Relaxed structures from a DFT study of atomic H adsorbed on Ni/Si-terminated NiSi(111) precovered with 7.8 Si per nm²

They can include metastable forms and reference structures, such as a clean host or a free molecule. Learned potentials proposed many of the starting structures, and made any amorphous part.

A slab (HNi42Si57), relaxed in rev-vdW-DF2 with the first 51 atoms held:
100
Lattice="12.2077 0 0 -3.6401 9.4845 0 0 0 25" pbc="T T F"
Si 10.925 0.632 6
Si 5.643 3.794 6
Si 0.36 6.955 6
Ni 10.224 2.833 6.214
Ni 4.942 5.995 6.214
Ni -0.341 9.156 6.214
Si 5.426 0.475 6.349
Si 0.144 3.637 6.349
Si 7.069 6.798 6.349
Si 1.746 1.488 6.425
Si 8.671 4.65 6.425
Si 3.389 7.811 6.425
Ni 3.874 2.291 6.56
Ni -1.409 5.453 6.56
Ni 5.516 8.614 6.56
Si 8.455 1.331 6.774
Si 3.172 4.492 6.774
Si -2.11 7.654 6.774
Ni 6.365 2.25 7.511
Ni 1.083 5.412 7.511
Ni 8.008 8.573 7.511
Ni -0.119 1.743 7.78
Ni 6.806 4.905 7.78
Ni 1.523 8.066 7.78
Si 9.998 2.662 8.517
Si 4.716 5.824 8.517
Si -0.567 8.985 8.517
Ni 2.372 1.702 8.731
Ni 9.297 4.863 8.731
Ni 4.015 8.025 8.731
Si 6.102 0.357 8.942
Si 4.499 2.505 8.866
Si 0.82 3.518 8.942
Si -0.783 5.667 8.866
Si 7.745 6.68 8.942
Si 6.142 8.828 8.866
Ni 8.229 1.16 9.077
Ni 2.947 4.321 9.077
Ni -2.336 7.483 9.077
Si 0.603 0.2 9.291
Si 7.528 3.361 9.291
Si 2.246 6.522 9.291
Ni 10.721 1.119 10.028
Ni 5.438 4.28 10.028
Ni 0.156 7.441 10.028
Ni 4.236 0.612 10.296
Ni -1.046 3.773 10.296
Ni 5.879 6.934 10.296
Si 2.147 1.531 11.033
Si 9.072 4.692 11.033
Si 3.789 7.854 11.033
Ni 6.748 0.581 11.149
Ni 1.442 3.737 11.191
Ni 8.349 6.881 11.291
Si 8.868 1.373 11.44
Si 3.564 4.536 11.364
Si -0.134 5.562 11.441
Si -1.716 7.703 11.417
Si 5.183 2.378 11.476
Si 6.8 8.715 11.476
Ni 0.373 0.041 11.621
Ni 7.306 3.197 11.56
Ni 2.034 6.354 11.597
Si -0.332 2.231 11.795
Si 1.297 8.539 11.771
Si 6.576 5.403 11.854
Ni 9.759 3.157 12.614
Ni 4.473 6.311 12.604
Ni -0.793 9.464 12.574
Ni 3.307 2.543 12.842
Ni -2.006 5.842 12.842
Ni 4.915 8.969 12.845
Si 6.403 0.405 13.345
Si 1.177 3.629 13.443
Ni 0.448 5.804 13.634
Si 8.149 6.707 13.684
Ni 7.352 8.874 13.744
Ni 5.813 2.571 13.762
Si 4.183 4.374 13.819
Si 7.904 3.498 13.881
Si 2.562 6.408 14.048
Ni 1.172 8.33 14.041
Si -2.722 9.453 13.982
Si 9.607 1.246 14.095
Ni -0.401 1.93 14.08
Ni 6.271 5.203 14.156
Si -0.982 7.675 14.154
Si -1.129 4.144 14.279
Si 5.671 7.467 14.454
Si 4.098 1.041 14.553
Si 1.933 2.083 15.074
Si 3.534 8.471 15.069
Si 7.458 1.458 15.363
Si -2.095 6.002 15.377
Si 2.507 4.581 15.72
Si 7.975 5.026 15.786
Si 4.901 4.303 16.144
Si 5.391 2.028 16.369
Si 6.117 6.273 16.558
H 5.106 1.479 17.742

A slab (HNi42Si57), relaxed in rev-vdW-DF2 with the first 51 atoms held:
100
Lattice="12.2077 0 0 -3.6401 9.4845 0 0 0 25" pbc="T T F"
Si 10.925 0.632 6
Si 5.643 3.794 6
Si 0.36 6.955 6
Ni 10.224 2.833 6.214
Ni 4.942 5.995 6.214
Ni -0.341 9.156 6.214
Si 5.426 0.475 6.349
Si 0.144 3.637 6.349
Si 7.069 6.798 6.349
Si 1.746 1.488 6.425
Si 8.671 4.65 6.425
Si 3.389 7.811 6.425
Ni 3.874 2.291 6.56
Ni -1.409 5.453 6.56
Ni 5.516 8.614 6.56
Si 8.455 1.331 6.774
Si 3.172 4.492 6.774
Si -2.11 7.654 6.774
Ni 6.365 2.25 7.511
Ni 1.083 5.412 7.511
Ni 8.008 8.573 7.511
Ni -0.119 1.743 7.78
Ni 6.806 4.905 7.78
Ni 1.523 8.066 7.78
Si 9.998 2.662 8.517
Si 4.716 5.824 8.517
Si -0.567 8.985 8.517
Ni 2.372 1.702 8.731
Ni 9.297 4.863 8.731
Ni 4.015 8.025 8.731
Si 6.102 0.357 8.942
Si 4.499 2.505 8.866
Si 0.82 3.518 8.942
Si -0.783 5.667 8.866
Si 7.745 6.68 8.942
Si 6.142 8.828 8.866
Ni 8.229 1.16 9.077
Ni 2.947 4.321 9.077
Ni -2.336 7.483 9.077
Si 0.603 0.2 9.291
Si 7.528 3.361 9.291
Si 2.246 6.522 9.291
Ni 10.721 1.119 10.028
Ni 5.438 4.28 10.028
Ni 0.156 7.441 10.028
Ni 4.236 0.612 10.296
Ni -1.046 3.773 10.296
Ni 5.879 6.934 10.296
Si 2.147 1.531 11.033
Si 9.072 4.692 11.033
Si 3.789 7.854 11.033
Ni 6.754 0.58 11.133
Ni 1.442 3.738 11.185
Ni 8.363 6.887 11.28
Si 8.869 1.378 11.43
Si 5.159 2.389 11.434
Si 3.554 4.554 11.353
Si -0.124 5.563 11.437
Si -1.708 7.706 11.418
Si 6.802 8.714 11.474
Ni 0.377 0.045 11.617
Ni 7.292 3.196 11.584
Ni 2.034 6.371 11.609
Si -0.345 2.232 11.805
Si 6.588 5.405 11.836
Si 1.329 8.564 11.776
Ni 4.469 6.32 12.593
Ni -0.77 9.472 12.563
Ni 9.727 3.134 12.653
Ni 3.291 2.572 12.821
Ni -1.99 5.833 12.847
Ni 4.923 8.987 12.858
Si 6.437 0.456 13.346
Si 1.173 3.613 13.441
Ni 0.441 5.787 13.647
Ni 5.773 2.609 13.693
Si 8.174 6.707 13.659
Ni 7.369 8.878 13.731
Si 4.181 4.401 13.818
Si 7.874 3.357 13.97
Ni 1.193 8.32 14.031
Si -2.705 9.451 13.979
Ni -0.407 1.908 14.079
Ni 6.285 5.204 14.106
Si 2.546 6.345 14.131
Si -0.974 7.676 14.137
Si 9.585 1.217 14.217
Si -1.122 4.114 14.277
Si 5.734 7.43 14.408
Si 4.122 1.024 14.51
Si 3.588 8.422 14.969
Si 1.982 2.071 15.06
Si -2.019 5.98 15.41
Si 8.012 5.06 15.706
Si 2.621 4.481 15.818
Si 5.801 1.976 15.95
Si 7.95 0.967 16.047
Si 5.042 4.204 16.116
Si 6.146 6.241 16.54
H 8.506 0.906 17.445

A slab (HNi42Si57), relaxed in rev-vdW-DF2 with the first 51 atoms held:
100
Lattice="12.2077 0 0 -3.6401 9.4845 0 0 0 25" pbc="T T F"
Si 10.925 0.632 6
Si 5.643 3.794 6
Si 0.36 6.955 6
Ni 10.224 2.833 6.214
Ni 4.942 5.995 6.214
Ni -0.341 9.156 6.214
Si 5.426 0.475 6.349
Si 0.144 3.637 6.349
Si 7.069 6.798 6.349
Si 1.746 1.488 6.425
Si 8.671 4.65 6.425
Si 3.389 7.811 6.425
Ni 3.874 2.291 6.56
Ni -1.409 5.453 6.56
Ni 5.516 8.614 6.56
Si 8.455 1.331 6.774
Si 3.172 4.492 6.774
Si -2.11 7.654 6.774
Ni 6.365 2.25 7.511
Ni 1.083 5.412 7.511
Ni 8.008 8.573 7.511
Ni -0.119 1.743 7.78
Ni 6.806 4.905 7.78
Ni 1.523 8.066 7.78
Si 9.998 2.662 8.517
Si 4.716 5.824 8.517
Si -0.567 8.985 8.517
Ni 2.372 1.702 8.731
Ni 9.297 4.863 8.731
Ni 4.015 8.025 8.731
Si 6.102 0.357 8.942
Si 4.499 2.505 8.866
Si 0.82 3.518 8.942
Si -0.783 5.667 8.866
Si 7.745 6.68 8.942
Si 6.142 8.828 8.866
Ni 8.229 1.16 9.077
Ni 2.947 4.321 9.077
Ni -2.336 7.483 9.077
Si 0.603 0.2 9.291
Si 7.528 3.361 9.291
Si 2.246 6.522 9.291
Ni 10.721 1.119 10.028
Ni 5.438 4.28 10.028
Ni 0.156 7.441 10.028
Ni 4.236 0.612 10.296
Ni -1.046 3.773 10.296
Ni 5.879 6.934 10.296
Si 2.147 1.531 11.033
Si 9.072 4.692 11.033
Si 3.789 7.854 11.033
Ni 6.74 0.577 11.156
Ni 1.432 3.733 11.185
Si 3.55 4.538 11.332
Ni 8.359 6.883 11.282
Si 8.863 1.371 11.435
Si -1.711 7.697 11.417
Si 5.169 2.362 11.542
Si -0.137 5.564 11.452
Si 6.799 8.712 11.473
Ni 0.372 0.035 11.617
Ni 7.285 3.188 11.587
Ni 2.029 6.355 11.596
Si -0.344 2.222 11.796
Si 6.603 5.403 11.834
Si 1.296 8.543 11.77
Ni 9.753 3.156 12.606
Ni 4.494 6.311 12.565
Ni -0.798 9.465 12.568
Ni 4.914 8.961 12.845
Ni 3.267 2.569 12.868
Ni -1.998 5.833 12.859
Si 6.414 0.421 13.36
Si 1.141 3.599 13.43
Si 4.242 4.391 13.732
Ni 0.462 5.772 13.661
Si 8.158 6.71 13.672
Ni 7.343 8.869 13.748
Si 7.928 3.489 13.908
Ni 5.795 2.553 13.983
Si 2.579 6.43 13.962
Ni 1.171 8.325 14.03
Si -2.729 9.413 13.973
Si 9.606 1.25 14.086
Ni -0.387 1.908 14.095
Ni 6.298 5.22 14.122
Si -0.975 7.657 14.148
Si -1.146 4.12 14.306
Si 4.041 1.007 14.523
Si 5.679 7.451 14.462
Si 1.915 2.059 15.084
Si 3.542 8.438 15.059
Si 7.51 1.423 15.415
Si -2.079 5.999 15.399
Si 2.589 4.389 15.588
Si 7.979 5.045 15.784
Si 5.032 4.081 16.039
Si 5.38 1.802 16.471
Si 6.044 6.157 16.562
H 2.126 5.187 16.781

A slab (HNi42Si57), relaxed in rev-vdW-DF2 with the first 51 atoms held:
100
Lattice="12.2077 0 0 -3.6401 9.4845 0 0 0 25" pbc="T T F"
Si 10.925 0.632 6
Si 5.643 3.794 6
Si 0.36 6.955 6
Ni 10.224 2.833 6.214
Ni 4.942 5.995 6.214
Ni -0.341 9.156 6.214
Si 5.426 0.475 6.349
Si 0.144 3.637 6.349
Si 7.069 6.798 6.349
Si 1.746 1.488 6.425
Si 8.671 4.65 6.425
Si 3.389 7.811 6.425
Ni 3.874 2.291 6.56
Ni -1.409 5.453 6.56
Ni 5.516 8.614 6.56
Si 8.455 1.331 6.774
Si 3.172 4.492 6.774
Si -2.11 7.654 6.774
Ni 6.365 2.25 7.511
Ni 1.083 5.412 7.511
Ni 8.008 8.573 7.511
Ni -0.119 1.743 7.78
Ni 6.806 4.905 7.78
Ni 1.523 8.066 7.78
Si 9.998 2.662 8.517
Si 4.716 5.824 8.517
Si -0.567 8.985 8.517
Ni 2.372 1.702 8.731
Ni 9.297 4.863 8.731
Ni 4.015 8.025 8.731
Si 6.102 0.357 8.942
Si 4.499 2.505 8.866
Si 0.82 3.518 8.942
Si -0.783 5.667 8.866
Si 7.745 6.68 8.942
Si 6.142 8.828 8.866
Ni 8.229 1.16 9.077
Ni 2.947 4.321 9.077
Ni -2.336 7.483 9.077
Si 0.603 0.2 9.291
Si 7.528 3.361 9.291
Si 2.246 6.522 9.291
Ni 10.721 1.119 10.028
Ni 5.438 4.28 10.028
Ni 0.156 7.441 10.028
Ni 4.236 0.612 10.296
Ni -1.046 3.773 10.296
Ni 5.879 6.934 10.296
Si 2.147 1.531 11.033
Si 9.072 4.692 11.033
Si 3.789 7.854 11.033
Ni 6.73 0.568 11.166
Ni 1.435 3.742 11.205
Si 3.563 4.543 11.348
Ni 8.358 6.883 11.275
Si 8.859 1.373 11.431
Si -0.136 5.566 11.43
Si -1.717 7.704 11.397
Si 5.179 2.374 11.506
Si 6.801 8.713 11.482
Ni 0.375 0.039 11.621
Ni 7.289 3.19 11.589
Ni 2.038 6.355 11.586
Si -0.331 2.228 11.793
Si 6.593 5.409 11.839
Si 1.284 8.537 11.796
Ni 9.764 3.161 12.596
Ni 4.488 6.324 12.579
Ni -0.801 9.458 12.569
Ni 3.282 2.57 12.804
Ni -1.993 5.841 12.846
Ni 4.912 8.976 12.852
Si 6.413 0.438 13.376
Si 1.192 3.623 13.47
Ni 0.468 5.786 13.609
Si 8.157 6.723 13.666
Si 4.19 4.397 13.784
Ni 7.361 8.889 13.751
Ni 5.812 2.59 13.904
Si 7.931 3.512 13.888
Si 2.59 6.456 14.004
Si -2.708 9.46 13.985
Si 9.602 1.262 14.084
Ni -0.401 1.931 14.078
Ni 6.298 5.235 14.121
Ni 1.132 8.368 14.104
Si -1.001 7.666 14.178
Si -1.129 4.133 14.275
Si 5.688 7.467 14.449
Si 4.06 1.106 14.466
Si 1.906 2.058 15.116
Si 3.558 8.498 15.085
Si 7.504 1.492 15.421
Si -2.106 5.976 15.38
H 0.241 8.169 15.397
Si 2.518 4.63 15.669
Si 7.961 5.033 15.79
Si 4.941 4.206 16.068
Si 5.351 1.915 16.398
Si 6.065 6.22 16.558

A slab (HNi42Si57), relaxed in rev-vdW-DF2 with the first 51 atoms held:
100
Lattice="12.2077 0 0 -3.6401 9.4845 0 0 0 25" pbc="T T F"
Si 10.925 0.632 6
Si 5.643 3.794 6
Si 0.36 6.955 6
Ni 10.224 2.833 6.214
Ni 4.942 5.995 6.214
Ni -0.341 9.156 6.214
Si 5.426 0.475 6.349
Si 0.144 3.637 6.349
Si 7.069 6.798 6.349
Si 1.746 1.488 6.425
Si 8.671 4.65 6.425
Si 3.389 7.811 6.425
Ni 3.874 2.291 6.56
Ni -1.409 5.453 6.56
Ni 5.516 8.614 6.56
Si 8.455 1.331 6.774
Si 3.172 4.492 6.774
Si -2.11 7.654 6.774
Ni 6.365 2.25 7.511
Ni 1.083 5.412 7.511
Ni 8.008 8.573 7.511
Ni -0.119 1.743 7.78
Ni 6.806 4.905 7.78
Ni 1.523 8.066 7.78
Si 9.998 2.662 8.517
Si 4.716 5.824 8.517
Si -0.567 8.985 8.517
Ni 2.372 1.702 8.731
Ni 9.297 4.863 8.731
Ni 4.015 8.025 8.731
Si 6.102 0.357 8.942
Si 4.499 2.505 8.866
Si 0.82 3.518 8.942
Si -0.783 5.667 8.866
Si 7.745 6.68 8.942
Si 6.142 8.828 8.866
Ni 8.229 1.16 9.077
Ni 2.947 4.321 9.077
Ni -2.336 7.483 9.077
Si 0.603 0.2 9.291
Si 7.528 3.361 9.291
Si 2.246 6.522 9.291
Ni 10.721 1.119 10.028
Ni 5.438 4.28 10.028
Ni 0.156 7.441 10.028
Ni 4.236 0.612 10.296
Ni -1.046 3.773 10.296
Ni 5.879 6.934 10.296
Si 2.147 1.531 11.033
Si 9.072 4.692 11.033
Si 3.789 7.854 11.033
Ni 6.746 0.585 11.136
Ni 1.452 3.74 11.178
Ni 8.381 6.882 11.206
Si 8.861 1.371 11.41
Si 3.57 4.527 11.399
Si -1.698 7.691 11.449
Si 6.802 8.707 11.448
Si 5.176 2.382 11.51
Si -0.125 5.554 11.484
Ni 0.376 0.025 11.594
Ni 7.286 3.195 11.593
Ni 2.024 6.355 11.635
Si -0.284 2.234 11.769
Si 6.579 5.414 11.824
Si 1.292 8.547 11.769
Ni 9.795 3.139 12.541
Ni 2.866 0.008 12.586
Ni 4.429 6.309 12.634
Ni 4.918 8.968 12.817
Ni 3.322 2.562 12.861
Ni -1.984 5.77 12.925
Si 6.433 0.425 13.333
Si 1.237 3.575 13.463
Si 8.091 6.799 13.476
Ni 7.317 8.907 13.71
Ni 0.42 5.737 13.771
Ni 5.856 2.563 13.931
Si 7.986 3.484 13.869
Si 4.209 4.364 13.908
Ni -0.4 1.823 14.003
Ni 1.211 8.309 14.033
Si -2.73 9.291 13.974
Si 9.594 1.264 14.051
Ni 6.331 5.193 14.079
Si -0.981 7.633 14.08
Si 2.544 6.355 14.156
Si -1.082 3.973 14.28
Si 5.718 7.44 14.449
Si 4.165 0.994 14.594
Si 1.946 1.774 14.862
Si 3.589 8.46 15.014
Si 8.595 5.314 15.291
Si 7.549 1.418 15.401
Si -1.239 5.821 15.748
Si 3.083 5.015 16.048
Si 5.359 4.326 16.137
H 2.196 3.77 16.191
Si 6.678 6.268 16.396
Si 5.498 1.985 16.459
